Relaxed structures from a DFT study of an extra F atom in amorphous Mo2C

They can include metastable forms, forms that only their symmetry keeps from distorting, and reference structures, such as a clean host or a free molecule. Many lattices were held, and may come from another functional. Learned potentials proposed many of the starting structures, and made any amorphous part.

A cell of the glass after its guest was taken out (36 C and 72 Mo atoms), relaxed in r2SCAN:
108
Lattice="11.0357 -0.1371 0.2973 -0.1368 11.0292 0.0836 0.2984 0.0854 11.1319" pbc="T T T"
Mo 2.175 8.812 0.268
Mo 1.949 0.881 0.521
Mo 1.978 5.615 0.497
Mo 4.392 7.133 0.485
Mo 8.231 4.038 0.779
Mo 9.287 0.939 0.989
C 7.558 8.124 0.971
Mo 6.486 0.488 1.409
Mo 0.237 3.006 1.516
C -0.018 5.055 1.521
C 0.171 0.652 1.742
C 5.459 2.651 1.696
Mo 10.808 6.916 1.785
Mo 3.188 3.254 1.89
Mo 5.535 4.783 2.031
C 3.514 5.662 2.037
Mo 3.623 10.272 2.007
C 3.326 1.223 2.071
Mo 5.849 8.8 2.118
Mo 8.744 9.306 2.2
Mo 7.702 6.532 2.424
Mo 0.636 9.674 2.494
C 8.188 0.279 2.627
C 7.538 4.453 2.741
Mo 2.745 7.634 2.731
Mo 7.544 2.391 3.03
Mo 1.51 5.163 3.104
C 1.518 3.118 3.237
C 10.104 8.204 3.327
Mo 1.677 1.063 3.386
Mo 4.948 1.721 3.437
C 4.145 8.846 3.586
Mo 9.906 0.944 3.727
Mo 9.235 4.923 4.012
Mo 4.034 5.294 4.168
Mo 5.797 7.341 4.27
Mo 0.501 7.551 4.307
Mo 7.553 10.185 4.424
C 9.12 2.827 4.513
Mo 4.998 10.44 4.514
C 0.158 5.444 4.639
C 7.592 6.221 4.628
Mo 0.116 3.313 4.82
Mo 6.44 4.41 4.81
Mo 2.261 9.928 4.78
Mo 2.979 2.998 4.929
C 3.382 0.838 5
Mo 8.716 7.917 4.984
Mo 7.424 1.669 5.539
Mo 3.528 7.843 5.472
C 9.152 0.3 5.6
Mo 10.739 10.07 5.78
Mo 1.888 5.471 5.959
C 4.621 3.956 6.088
Mo 4.933 1.682 6.317
C 10.408 8.043 6.333
C 6.124 10.866 6.295
C 1.56 3.424 6.381
Mo 8.661 3.638 6.492
Mo 5.866 8.738 6.609
Mo 10.287 5.879 6.706
Mo 7.456 6.032 6.783
Mo 1.412 1.339 6.913
C 1.422 10.281 6.922
Mo 4.774 5.899 7.033
Mo 3.728 10.433 7.044
Mo 1.187 8.249 7.104
Mo 8.248 9.985 7.072
C 2.816 6.892 7.187
C 7.731 8.004 7.198
Mo 9.76 1.375 7.39
Mo 3.21 3.462 7.714
Mo 6.102 3.544 7.775
Mo 11.183 3.843 8.101
Mo 6.521 0.175 8.327
Mo 9.463 7.752 8.353
C 9.174 3.05 8.493
C 5.194 9.493 8.565
C 6.442 5.544 8.664
Mo 1.967 5.769 8.718
Mo 3.693 8.073 8.665
Mo 10.621 10.199 8.684
C 8.723 0.134 8.762
C 2.261 1.74 8.795
Mo 8.57 4.936 9.039
C 10.541 5.893 9.028
Mo 6.53 7.709 9.011
Mo 2.061 10.558 9.143
Mo 4.346 1.293 9.296
C 4.53 3.311 9.507
Mo 4.474 5.36 9.623
Mo 0.302 1.823 9.657
Mo 0.76 7.782 9.827
Mo 8.247 1.843 9.95
C 9.999 8.796 10.153
C 2.965 7.018 10.255
C 6.264 0.907 10.424
Mo 2.489 3.308 10.373
Mo 8.263 9.891 10.485
Mo 5.313 9.871 10.654
Mo 10.939 4.728 10.827
Mo 6.075 3.025 10.909
Mo 6.781 5.821 10.856
C 3.474 10.76 10.87
Mo 9.234 6.961 10.989
C 10.036 2.84 11.176
C 6.72 8.174 11.169
Mo 10.984 10.151 11.463
